Relaxed structures from a DFT study of interstitial H near the interface of HfO2/SiO2 on Si0.75Ge0.25(001) strained to Si

They can include metastable forms and reference structures, such as a clean host or a free molecule. Learned potentials proposed many of the starting structures, and made any amorphous part.

A periodic cell (Ge22H5Hf33O130Si100, net moment 1 μB), relaxed in r2SCAN:
290
Lattice="10.8885 0 0 0 10.8885 0 1.0626 -0.3853 38.1647" pbc="T T T"
O 2.819 2.655 0.087
Si 3.8 9.063 0.129
O 8.228 8.116 0.17
Si 1.556 1.65 0.308
Si 3.977 3.799 0.266
Si 9.376 9.265 0.296
Si 1.686 6.81 0.364
Si 7.168 6.909 0.411
Si 7.452 1.763 0.505
Si 9.1 3.502 0.503
Ge 2.737 10.758 1.451
Si 5.604 2.694 1.619
Ge 5.435 8.046 1.55
Si 0.115 8.081 1.584
Si 8.389 0.004 1.702
Si 2.953 5.405 1.693
Ge 10.904 2.645 1.754
Ge 8.248 5.314 1.751
Si 4.206 1.234 2.881
Ge 6.864 9.505 2.935
Ge 1.468 4.09 3.03
Si 9.706 6.712 3.017
Si 1.442 9.446 2.995
Si 6.848 4.012 3.142
Si 4.249 6.711 3.118
Si 9.695 1.226 3.199
Ge 2.856 2.602 4.341
Si 8.279 2.648 4.444
Si 2.841 8.12 4.38
Ge 8.273 8.082 4.351
Si 5.515 10.837 4.367
Si 0.124 5.417 4.455
Si 5.574 5.388 4.52
Si 0.181 10.768 4.489
Si 6.898 1.282 5.74
Si 1.514 1.283 5.824
Si 4.18 4 5.766
Si 9.658 4.025 5.807
Si 6.95 6.749 5.844
Si 1.495 6.77 5.761
Si 9.645 9.438 5.766
Si 4.203 9.471 5.784
Ge 8.281 -0.068 7.137
Ge 5.543 2.636 7.14
Si 2.892 -0.035 7.185
Si 11.032 2.663 7.173
Ge 2.841 5.394 7.154
Si 8.335 5.407 7.189
Si 5.579 8.124 7.181
Ge 10.988 8.072 7.163
Si 9.666 1.3 8.528
Ge 6.925 4.045 8.543
Si 4.243 6.741 8.547
Ge 1.49 9.491 8.545
Si 4.227 1.301 8.594
Si 1.479 4.037 8.559
Si 9.656 6.733 8.611
Si 6.94 9.468 8.569
Si 10.971 -0.062 9.914
Si 5.63 -0.033 9.943
Si 2.89 2.731 9.909
Si 5.569 5.403 9.948
Ge 8.297 2.638 9.953
Si 11.037 5.388 9.959
Ge 2.894 8.106 9.955
Si 8.3 8.125 9.953
Si 1.493 1.332 11.135
Si 9.642 4.052 11.29
Si 1.504 6.748 11.339
Si 6.924 6.767 11.292
Si 4.309 9.498 11.289
Si 6.945 1.285 11.405
Si 4.252 4.055 11.366
Si 9.637 9.488 11.361
Ge 2.902 0.048 12.514
Ge 11.006 2.603 12.55
Ge 8.28 5.422 12.699
Si 2.928 5.483 12.712
Si 11.046 8.134 12.689
Si 8.287 -0.074 12.809
Si 5.611 2.68 12.769
Ge 5.627 8.135 12.753
Ge 1.515 4.019 13.886
Si 1.592 9.548 13.896
Si 4.237 1.278 14.077
Si 9.722 1.27 14.078
Si 9.695 6.801 14.078
Si 6.933 4.053 14.172
Si 4.187 6.861 14.2
Ge 6.986 9.471 14.353
Si 2.605 2.464 15.237
Si 10.878 5.17 15.228
Si 0.506 0.143 15.32
Si 8.672 2.93 15.324
Si 3.216 8.726 15.366
Si 5.01 10.37 15.404
Si 5.802 5.719 15.458
Si 8.219 7.79 15.633
O 1.53 1.344 15.76
O 9.775 4.066 15.803
O 7.033 6.704 15.898
H 0.762 5.784 16.329
O 3.056 3.277 16.571
O 8.155 2.166 16.675
O 11.159 10.224 16.736
H 5.247 -0.084 16.812
O 2.449 8.627 16.848
O 5.085 5.389 16.888
O 8.875 8.039 17.127
Si 1.254 9.344 17.704
Si 2.598 3.354 18.12
O 6.489 3.562 18.065
Si 7.863 2.711 18.168
O 1.074 3.954 18.235
O 10.022 5.886 18.169
Si 5.311 4.644 18.293
Si 9.77 7.475 18.367
O 11.2 8.227 18.398
O 2.691 1.871 18.73
O 9.239 3.442 18.663
O 3.829 4.187 18.805
Si 10.511 4.471 18.811
O 1.939 10.244 18.865
O 7.447 1.499 19.127
O 5.938 5.581 19.462
Si 2.069 0.746 19.69
O 8.997 7.73 19.802
O 0.578 1.296 20.059
O 6.692 10.078 20.151
Si 7.55 0.557 20.417
O 10.747 4.729 20.381
O 9.145 0.276 20.609
O 2.935 0.578 21.042
Si 6.409 5.204 20.968
Si 10.406 1.054 21.226
O 7.858 4.552 21.235
Si 9.222 8.005 21.388
Hf 6.028 8.812 21.481
O 5.317 4.169 21.614
O 6.412 6.677 21.673
O 10.398 8.969 21.731
O 7.096 1.237 21.802
O 3.289 5.775 21.842
Hf 9.742 4.484 21.992
O 10.053 2.438 22.073
O 4.176 8.252 22.057
O 9.354 6.599 22.248
O 7.887 8.588 22.227
O 2.88 3.163 22.338
O 1.579 7.714 22.315
Si 3.924 4.381 22.37
O 11.061 0.302 22.506
Si 3.042 7.204 22.541
O 5.419 10.303 22.733
Hf 3.175 1.055 22.947
O 11.322 4.835 23.308
Hf 0.717 9.256 23.278
Hf 7.612 6.66 23.499
O 2.607 9.975 23.456
Hf 6.607 0.88 23.687
O 4.937 1.992 23.732
O 1.623 1.835 23.905
O 3.875 4.615 24.03
O 6.495 5.033 23.989
Hf 10.468 1.569 24.131
O 8.889 4.892 24.119
O 8.439 2.01 24.169
O 3.376 7.229 24.216
O 5.909 7.641 24.204
Hf 1.871 3.854 24.342
Hf 4.47 9.219 24.282
O 11.491 7.855 24.815
Hf 10.466 6.06 24.894
O 8.768 7.483 24.944
O 10.662 10.627 24.895
O 6.255 10.182 25.043
O 3.75 0.376 25.195
Hf 7.534 3.637 25.171
Hf 5.069 5.953 25.159
O 11.041 3.108 25.43
O 1.418 5.515 25.627
O 6.61 1.706 25.702
Hf 4.572 2.24 25.863
O 2.752 3.054 26.085
O 5.62 4.043 26.115
Hf 2.184 7.358 26.169
O 3.746 8.812 26.185
O 6.746 6.306 26.481
O 3.795 6.074 26.688
O 8.641 9.812 26.685
O 9.842 6.048 26.776
Hf 6.862 -0.19 26.899
Hf 8.351 7.619 26.936
Hf 10.561 10.461 26.948
O 1.483 0.824 26.988
O 1.308 9.161 27.009
Hf 3.044 10.524 27.036
O 8.041 3.801 27.056
O 9.964 1.495 27.184
Hf 0.999 2.77 27.34
O 4.714 0.947 27.502
O 6.522 8.853 27.66
Hf 6.56 4.962 28.06
O 1.973 6.962 28.235
O 10.011 7.994 28.195
O 7.302 1.186 28.342
O 10.435 3.963 28.353
Hf 8.923 2.545 28.513
O 2.283 3.892 28.518
O 4.946 3.746 28.668
Hf 3.424 5.562 28.683
O 8.079 6.211 28.711
Hf 10.013 5.904 28.934
O 5.293 6.44 28.991
O 2.764 9.802 28.993
O 10.673 10.39 29.037
Hf 0.867 8.565 29.147
Hf 5.653 1.954 29.368
O 1.015 1.926 29.489
Hf 5.823 8.389 29.48
O 7.362 3.516 29.56
O 5.459 10.511 29.794
O 3.793 1.577 30.063
O 11.115 7.01 30.303
O 9.357 1.93 30.408
Hf 2.413 3.05 30.383
O 7.442 8.289 30.467
O 2.932 5.302 30.597
Hf 3.64 10.436 30.617
Hf 10.969 0.55 30.734
O 9.64 4.714 30.887
O 4.348 8.442 30.887
O 0.964 9.399 31.067
O 5.934 2.539 31.403
Hf 8.038 3.265 31.542
O 2.002 0.932 31.743
O 1.151 3.739 31.822
Si 7.762 8.444 32.038
Si 10.686 4.567 32.112
O 3.614 3.481 32.223
O 7.185 4.939 32.219
O 9.919 0.114 32.389
O 9.176 7.818 32.353
Hf 11.147 7.97 32.357
O 7.507 9.977 32.447
Si 4.918 2.652 32.681
Hf 2.75 5.316 32.672
O 3.317 9.89 32.684
O 7.879 1.734 32.777
O 11.326 5.889 32.765
O 6.558 7.586 32.817
Hf 4.341 7.998 32.914
Si 8.46 0.266 33.062
Si 2.834 0.489 33.102
O 4.317 1.189 33.052
O 9.837 3.625 33.188
O 4.868 5.915 33.16
O 2.231 7.461 33.162
Si 6.509 5.936 33.252
O 5.501 3.353 34.035
O 10.982 8.964 34.097
O 2.005 0.718 34.436
O 7.368 5.898 34.623
O 8.308 0.072 34.681
O 2.628 5.522 34.717
Si 10.056 3.418 34.846
Si 2.504 7.137 34.845
O 3.879 7.966 34.902
O 11.583 2.858 35.157
O 8.847 2.507 35.382
O 9.781 4.898 35.419
O 3.51 2.538 35.462
Si 5.14 2.797 35.546
O 9.434 7.428 35.5
Si 2 1.905 35.554
Si 8.633 6.037 35.639
Si 10.781 8.349 35.564
Si 7.852 1.246 35.697
O 6.242 1.585 35.663
O 1.274 7.492 35.81
H 2.236 5.31 36.527
O 5.401 3.763 36.835
O 10.713 9.31 36.886
O 1.855 1.205 37.002
O 7.946 5.889 37.096
H 5.487 9.229 37.068
O 8.158 0.75 37.191
H 10.63 3.513 37.328
O 2.114 5.335 37.492
O 3.756 7.537 37.834

A periodic cell (Ge22H5Hf33O130Si100, charge -1), relaxed in r2SCAN:
290
Lattice="10.8885 0 0 0 10.8885 0 1.0626 -0.3853 38.1647" pbc="T T T"
O 2.83 2.768 0.059
O 8.318 8.157 0.131
Si 8.633 3.705 0.185
Si 4.055 3.837 0.241
Si 9.504 9.264 0.221
Si 2.025 7.043 0.325
Si 4.032 9.439 0.31
Si 1.517 1.84 0.379
Si 7.161 7.052 0.417
Si 7.47 1.696 0.515
Ge 2.761 0.1 1.547
Si 0.26 8.116 1.515
Si 5.659 2.718 1.621
Ge 10.818 2.981 1.644
Si 8.569 0.032 1.665
Ge 8.253 5.432 1.722
Si 3.092 5.484 1.665
Ge 5.572 8.254 1.653
Si 4.287 1.344 2.961
Ge 1.58 4.138 2.992
Si 9.827 6.744 2.956
Si 1.521 9.52 2.982
Ge 7.069 9.606 2.997
Si 9.847 1.38 3.104
Si 6.912 4.077 3.113
Si 4.355 6.814 3.109
Si 0.252 -0.018 4.446
Si 5.642 0.029 4.382
Ge 2.965 2.723 4.387
Si 8.373 2.711 4.394
Si 0.245 5.47 4.421
Ge 8.436 8.126 4.356
Si 2.923 8.196 4.373
Si 5.662 5.462 4.51
Si 6.999 1.379 5.743
Si 1.601 1.357 5.806
Si 4.279 4.103 5.8
Si 9.749 4.088 5.768
Si 1.574 6.846 5.751
Si 7.058 6.811 5.825
Si 4.305 9.539 5.772
Si 9.759 9.528 5.761
Ge 8.367 0.002 7.129
Si 2.982 0.036 7.167
Si 0.22 2.725 7.157
Ge 5.64 2.721 7.151
Ge 2.915 5.478 7.164
Si 8.432 5.462 7.172
Si 5.674 8.182 7.166
Ge 11.083 8.153 7.163
Si 9.751 1.361 8.526
Si 1.553 4.098 8.549
Si 4.331 6.81 8.548
Ge 1.589 9.559 8.544
Si 4.312 1.369 8.584
Ge 7.026 4.113 8.55
Si 9.742 6.799 8.595
Si 7.024 9.531 8.559
Si 5.705 0.023 9.934
Si 11.054 -0.005 9.912
Si 2.962 2.787 9.901
Si 5.649 5.46 9.948
Si 8.376 8.179 9.943
Ge 8.379 2.689 9.957
Si 11.109 5.444 9.952
Ge 2.979 8.166 9.96
Si 1.567 1.39 11.137
Si 9.719 4.107 11.291
Si 1.577 6.798 11.333
Si 6.999 6.824 11.292
Si 4.386 9.557 11.292
Si 7.016 1.335 11.402
Si 4.324 4.106 11.361
Si 9.711 9.537 11.356
Ge 2.97 0.099 12.515
Ge 11.073 2.654 12.554
Si 2.99 5.524 12.711
Ge 8.346 5.467 12.699
Si 11.109 8.172 12.688
Si 8.351 -0.032 12.805
Si 5.673 2.722 12.768
Ge 5.695 8.184 12.754
Ge 1.578 4.064 13.9
Si 1.658 9.587 13.886
Si 4.3 1.322 14.085
Si 9.782 1.312 14.075
Si 9.756 6.839 14.087
Si 6.997 4.093 14.17
Si 4.25 6.902 14.194
Ge 7.049 9.514 14.358
Si 2.654 2.49 15.243
Si 10.929 5.202 15.244
Si 0.558 0.168 15.31
Si 8.724 2.96 15.332
Si 3.271 8.76 15.363
Si 5.067 10.407 15.41
Si 5.853 5.749 15.457
Si 8.264 7.822 15.634
O 1.583 1.364 15.764
O 9.828 4.092 15.822
O 7.076 6.738 15.91
H 0.804 5.812 16.355
O 3.084 3.286 16.596
O 8.189 2.185 16.675
O 11.198 10.238 16.722
H 5.301 -0.051 16.82
O 2.486 8.641 16.84
O 5.127 5.399 16.881
O 8.911 8.062 17.136
Si 1.285 9.353 17.69
Si 2.61 3.366 18.136
O 6.491 3.544 18.067
Si 7.874 2.706 18.171
O 10.046 5.896 18.183
O 1.085 3.961 18.252
Si 5.327 4.645 18.285
Si 9.799 7.487 18.372
O 11.231 8.239 18.396
O 9.242 3.452 18.673
O 2.698 1.891 18.769
O 3.842 4.208 18.809
Si 10.518 4.475 18.822
O 1.968 10.253 18.854
O 7.462 1.492 19.135
O 5.958 5.571 19.46
Si 2.075 0.743 19.7
O 9.016 7.731 19.804
O 0.573 1.265 20.066
O 6.674 10.064 20.155
Si 7.539 0.54 20.424
O 10.743 4.718 20.396
O 9.134 0.247 20.617
Si 6.398 5.18 20.972
O 2.933 0.554 21.052
Si 10.397 1.022 21.231
O 7.841 4.522 21.245
Si 9.207 7.981 21.397
Hf 6.008 8.79 21.484
O 5.294 4.149 21.603
O 6.396 6.652 21.678
O 7.079 1.206 21.815
O 3.259 5.746 21.831
O 10.377 8.943 21.761
Hf 9.727 4.453 22
O 4.155 8.218 22.041
O 10.039 2.407 22.075
O 9.332 6.57 22.25
O 7.867 8.563 22.226
O 2.863 3.128 22.335
O 1.557 7.684 22.321
Si 3.898 4.354 22.359
O 11.05 0.269 22.512
Si 3.022 7.174 22.537
O 5.399 10.268 22.746
Hf 3.158 1.021 22.961
O 11.302 4.801 23.316
Hf 0.702 9.222 23.299
Hf 7.593 6.627 23.503
O 2.593 9.94 23.461
Hf 6.587 0.84 23.705
O 4.913 1.948 23.753
O 1.599 1.801 23.903
O 3.848 4.591 24.016
O 6.479 4.999 23.982
Hf 10.444 1.526 24.136
O 8.869 4.853 24.12
O 8.417 1.968 24.174
O 3.358 7.198 24.212
O 5.889 7.607 24.205
Hf 1.855 3.815 24.345
Hf 4.447 9.184 24.299
O 11.472 7.815 24.83
Hf 10.438 6.02 24.905
O 10.643 10.586 24.906
O 8.74 7.441 24.957
O 6.23 10.137 25.06
O 3.726 0.324 25.222
Hf 7.51 3.595 25.179
Hf 5.049 5.912 25.15
O 11.009 3.06 25.428
O 1.39 5.468 25.634
O 6.59 1.66 25.714
Hf 4.552 2.184 25.894
O 2.727 2.996 26.066
O 5.596 3.999 26.089
Hf 2.166 7.303 26.182
O 3.725 8.76 26.199
O 6.71 6.257 26.485
O 3.769 6.01 26.671
O 8.608 9.756 26.694
O 9.802 5.983 26.777
Hf 6.823 -0.257 26.929
O 1.463 0.76 27.011
Hf 8.308 7.572 26.956
O 1.29 9.105 27.037
Hf 10.527 10.404 26.965
O 8.006 3.744 27.068
Hf 3.026 10.459 27.077
O 9.931 1.438 27.198
Hf 0.947 2.698 27.333
O 4.703 0.869 27.515
O 6.495 8.802 27.718
Hf 6.521 4.9 28.059
O 1.961 6.893 28.238
O 9.981 7.934 28.188
O 7.276 1.121 28.357
O 10.398 3.901 28.364
Hf 8.886 2.482 28.55
O 2.251 3.775 28.483
O 4.917 3.651 28.608
Hf 3.389 5.453 28.662
O 8.033 6.159 28.708
Hf 9.964 5.839 28.927
O 5.234 6.371 29.008
O 2.778 9.715 29.035
O 10.627 10.321 29.042
Hf 0.843 8.498 29.151
Hf 5.609 1.868 29.379
O 0.929 1.853 29.504
O 7.312 3.46 29.567
Hf 5.763 8.314 29.552
O 5.422 10.48 29.826
O 3.734 1.5 30.05
O 11.084 6.92 30.275
O 9.291 1.872 30.437
Hf 2.358 2.956 30.372
O 2.914 5.095 30.542
O 7.385 8.171 30.512
Hf 3.619 10.358 30.691
Hf 10.906 0.476 30.759
O 9.547 4.664 30.891
O 4.402 8.461 31.043
O 0.919 9.348 31.054
O 5.851 2.505 31.397
Hf 7.938 3.237 31.571
O 1.95 0.848 31.758
O 1.052 3.678 31.812
Si 10.575 4.496 32.122
Si 7.712 8.387 32.081
O 3.5 3.365 32.233
O 7.07 4.925 32.216
O 9.175 7.832 32.348
Hf 11.169 7.859 32.322
O 9.877 0.078 32.437
O 2.395 7.201 32.42
O 7.462 9.94 32.421
Hf 2.516 5.172 32.633
Si 4.835 2.592 32.68
O 7.799 1.681 32.768
O 11.238 5.803 32.789
O 6.496 7.582 32.897
O 3.21 9.827 32.853
O 4.267 1.097 33.019
Si 8.395 0.222 33.075
O 4.719 5.934 33.081
Hf 4.053 7.94 33.13
Si 2.75 0.467 33.154
O 9.736 3.585 33.206
Si 6.369 5.928 33.239
O 5.445 3.311 34.005
O 11.207 8.716 34.097
O 1.923 0.769 34.464
O 2.464 5.181 34.583
O 7.168 5.838 34.648
O 8.212 0.004 34.684
Si 9.97 3.411 34.887
O 3.423 7.592 34.977
O 11.523 2.895 35.16
O 8.827 2.397 35.356
O 9.576 4.885 35.412
O 9.274 7.449 35.366
O 3.488 2.529 35.454
Si 5.114 2.783 35.542
Si 10.765 8.119 35.531
O 6.191 1.548 35.646
Si 1.952 1.958 35.59
Si 8.463 6.066 35.624
Si 2.451 6.426 35.618
Si 7.796 1.184 35.719
O 11.825 6.943 35.86
O 5.445 3.772 36.789
O 10.841 9.184 36.778
O 1.845 1.278 37.044
O 2.86 5.858 37.079
O 7.809 6.102 37.1
O 8.084 0.684 37.212
H 10.683 3.495 37.266
H 5.749 9.61 37.26
H 8.401 3.69 37.597
O 4.034 7.899 37.996

A periodic cell (Ge22H5Hf33O130Si100, charge -1), relaxed in r2SCAN:
290
Lattice="10.8885 0 0 0 10.8885 0 1.0626 -0.3853 38.1647" pbc="T T T"
O 8.305 8.142 0.137
Si 4.079 3.823 0.221
Si 9.477 9.274 0.236
Si 1.645 1.767 0.289
Si 2.012 7.039 0.314
Si 4.027 9.427 0.34
Si 8.969 3.561 0.448
H 0.765 4.376 0.361
Si 7.18 7.006 0.423
Si 7.449 1.744 0.525
Ge 0.21 3.193 1.38
Si 0.237 8.101 1.515
Ge 2.75 0.061 1.61
Si 3.075 5.47 1.643
Si 8.582 0.08 1.684
Si 5.661 2.745 1.659
Ge 5.575 8.215 1.654
Ge 8.235 5.382 1.757
Si 4.262 1.357 2.98
Si 9.795 6.751 2.969
Si 1.475 9.493 3.014
Ge 7.056 9.625 2.973
Si 9.916 1.438 3.069
Ge 1.596 4.196 3.067
Si 4.339 6.785 3.103
Si 6.903 4.06 3.18
Si 5.622 0.026 4.382
Ge 2.911 2.692 4.423
Si 8.388 2.675 4.397
Ge 8.399 8.138 4.359
Si 2.904 8.172 4.376
Si 0.196 -0.028 4.452
Si 0.198 5.487 4.46
Si 5.632 5.453 4.535
Si 6.988 1.373 5.742
Si 1.558 1.314 5.829
Si 4.242 4.089 5.814
Si 9.723 4.071 5.787
Si 1.553 6.843 5.776
Si 7.034 6.808 5.835
Si 4.284 9.527 5.771
Si 9.734 9.513 5.779
Ge 8.34 -0.01 7.138
Si 2.958 0.012 7.18
Ge 5.613 2.701 7.152
Si 11.087 2.711 7.171
Ge 2.887 5.467 7.182
Si 8.404 5.451 7.183
Ge 11.055 8.141 7.184
Si 5.649 8.175 7.175
Si 9.723 1.35 8.535
Si 4.287 1.353 8.591
Si 1.529 4.083 8.564
Ge 6.992 4.103 8.555
Si 4.306 6.802 8.558
Si 9.716 6.782 8.611
Ge 1.564 9.544 8.562
Si 6.999 9.523 8.569
Si 5.68 0.012 9.945
Si 11.029 -0.013 9.922
Si 2.94 2.773 9.911
Ge 8.35 2.681 9.962
Si 11.084 5.429 9.964
Si 5.623 5.451 9.957
Ge 2.953 8.153 9.974
Si 8.352 8.169 9.952
Si 1.543 1.381 11.146
Si 9.692 4.094 11.299
Si 1.552 6.785 11.344
Si 6.975 6.816 11.298
Si 4.362 9.547 11.301
Si 6.993 1.326 11.409
Si 4.3 4.095 11.369
Si 9.688 9.528 11.364
Ge 2.946 0.09 12.524
Ge 11.049 2.643 12.563
Si 2.967 5.513 12.72
Ge 8.324 5.46 12.704
Si 11.087 8.164 12.695
Si 8.33 -0.04 12.813
Si 5.652 2.714 12.775
Ge 5.672 8.176 12.761
Ge 1.555 4.053 13.907
Si 1.635 9.579 13.896
Si 4.279 1.313 14.091
Si 9.761 1.303 14.085
Si 9.733 6.832 14.092
Si 6.975 4.087 14.174
Si 4.228 6.894 14.2
Ge 7.026 9.507 14.364
Si 2.634 2.483 15.248
Si 10.909 5.196 15.248
Si 0.539 0.162 15.32
Si 8.703 2.956 15.334
Si 3.25 8.752 15.369
Si 5.045 10.4 15.417
Si 5.834 5.744 15.46
Si 8.243 7.816 15.638
O 1.565 1.357 15.776
O 9.807 4.088 15.828
O 7.056 6.732 15.918
H 0.784 5.808 16.357
O 3.07 3.284 16.597
O 8.164 2.186 16.678
O 11.179 10.232 16.732
H 5.278 -0.058 16.827
O 2.469 8.633 16.848
O 5.108 5.391 16.884
O 8.894 8.06 17.138
Si 1.268 9.347 17.696
Si 2.595 3.364 18.136
O 6.473 3.544 18.085
Si 7.857 2.706 18.175
O 10.026 5.893 18.183
O 1.068 3.956 18.252
Si 5.308 4.645 18.29
Si 9.781 7.484 18.372
O 11.214 8.234 18.403
O 9.227 3.448 18.678
O 2.686 1.887 18.767
O 3.823 4.207 18.814
Si 10.503 4.472 18.821
O 1.952 10.248 18.861
O 7.45 1.486 19.132
O 5.938 5.579 19.46
Si 2.061 0.741 19.698
O 8.998 7.729 19.805
O 0.561 1.269 20.063
O 6.664 10.062 20.154
Si 7.528 0.539 20.422
O 10.731 4.72 20.394
O 9.123 0.247 20.618
Si 6.386 5.185 20.969
O 2.92 0.557 21.052
Si 10.386 1.026 21.228
O 7.83 4.527 21.241
Si 9.195 7.984 21.396
Hf 5.998 8.791 21.482
O 5.284 4.152 21.602
O 6.385 6.655 21.678
O 7.068 1.208 21.811
O 3.249 5.75 21.828
O 10.365 8.947 21.757
Hf 9.715 4.457 21.996
O 4.143 8.223 22.04
O 10.027 2.41 22.072
O 9.323 6.574 22.25
O 7.857 8.565 22.227
O 2.852 3.133 22.332
O 1.546 7.688 22.318
Si 3.887 4.358 22.355
O 11.04 0.273 22.509
Si 3.011 7.178 22.534
O 5.389 10.271 22.743
Hf 3.146 1.025 22.958
O 11.291 4.808 23.312
Hf 0.69 9.227 23.294
Hf 7.583 6.632 23.501
O 2.582 9.944 23.458
Hf 6.577 0.843 23.701
O 4.903 1.953 23.747
O 1.587 1.806 23.899
O 3.838 4.595 24.012
O 6.469 5.003 23.978
Hf 10.433 1.531 24.131
O 8.859 4.859 24.119
O 8.407 1.974 24.17
O 3.347 7.202 24.209
O 5.878 7.612 24.202
Hf 1.844 3.821 24.339
Hf 4.436 9.188 24.293
O 11.462 7.821 24.827
Hf 10.429 6.026 24.901
O 10.632 10.591 24.9
O 8.732 7.45 24.952
Hf 5.039 5.917 25.144
O 6.218 10.143 25.057
O 3.714 0.331 25.216
Hf 7.5 3.601 25.174
O 10.999 3.069 25.423
O 1.381 5.474 25.631
O 6.58 1.666 25.708
Hf 4.542 2.192 25.886
O 2.718 3.003 26.06
O 5.586 4.005 26.086
Hf 2.156 7.311 26.177
O 3.715 8.767 26.195
O 6.703 6.264 26.478
O 3.761 6.019 26.667
O 8.598 9.767 26.687
O 9.793 5.992 26.774
Hf 6.811 -0.248 26.925
Hf 8.299 7.583 26.948
O 1.453 0.768 27.003
O 1.28 9.113 27.032
Hf 10.518 10.412 26.958
O 7.998 3.753 27.063
Hf 3.015 10.467 27.068
O 9.922 1.447 27.191
Hf 0.94 2.708 27.326
O 4.695 0.877 27.507
O 6.492 8.806 27.711
Hf 6.514 4.911 28.051
O 1.952 6.902 28.235
O 9.972 7.944 28.182
O 7.27 1.133 28.348
O 10.391 3.912 28.361
Hf 8.881 2.491 28.543
O 2.245 3.785 28.475
O 4.911 3.663 28.603
Hf 3.382 5.464 28.656
O 8.022 6.173 28.707
Hf 9.954 5.849 28.921
O 5.229 6.38 29.004
O 2.763 9.728 29.03
O 10.618 10.331 29.035
Hf 0.83 8.506 29.148
Hf 5.606 1.883 29.369
O 0.92 1.865 29.493
Hf 5.769 8.32 29.547
O 7.306 3.472 29.561
O 5.423 10.486 29.811
O 3.734 1.51 30.037
O 11.07 6.927 30.27
O 9.28 1.877 30.43
Hf 2.353 2.963 30.362
O 2.907 5.101 30.534
O 7.388 8.199 30.518
Hf 10.899 0.485 30.749
Hf 3.62 10.368 30.673
O 9.538 4.662 30.895
O 4.398 8.469 31.026
O 0.896 9.355 31.052
O 5.848 2.518 31.389
Hf 7.93 3.245 31.565
O 1.952 0.858 31.729
O 1.05 3.681 31.807
Si 10.571 4.492 32.122
Si 7.709 8.398 32.092
O 3.496 3.375 32.225
O 7.072 4.931 32.233
Hf 11.16 7.864 32.323
O 9.877 0.095 32.435
O 2.387 7.209 32.4
O 9.166 7.831 32.357
O 7.463 9.947 32.454
Hf 2.509 5.181 32.622
Si 4.833 2.605 32.673
O 7.792 1.694 32.769
O 11.229 5.805 32.78
O 3.204 9.841 32.832
O 6.488 7.59 32.896
O 4.268 1.108 33.007
Si 8.4 0.24 33.081
Si 2.749 0.482 33.126
O 4.714 5.943 33.082
Hf 4.046 7.951 33.109
O 9.748 3.563 33.206
Si 6.364 5.938 33.247
O 5.442 3.322 34
O 11.185 8.717 34.102
O 1.907 0.808 34.419
O 2.441 5.208 34.569
O 8.243 0.052 34.697
O 7.16 5.857 34.663
Si 9.959 3.419 34.889
O 3.401 7.627 34.948
O 11.49 2.88 35.223
O 8.761 2.483 35.398
O 3.473 2.571 35.44
O 9.605 4.916 35.368
O 9.25 7.467 35.395
Si 5.105 2.8 35.538
Si 10.749 8.132 35.544
O 6.169 1.551 35.638
Si 1.953 1.961 35.577
Si 8.471 6.064 35.622
Si 2.443 6.457 35.601
Si 7.777 1.219 35.722
O 11.816 6.963 35.873
O 5.468 3.799 36.774
O 10.814 9.196 36.79
O 1.919 1.19 36.992
O 2.904 5.897 37.039
O 7.87 5.983 37.121
O 8.074 0.738 37.22
H 10.33 3.666 37.255
H 5.733 9.636 37.301
O 3.998 7.929 38.011
O 4.092 2.2 38.132
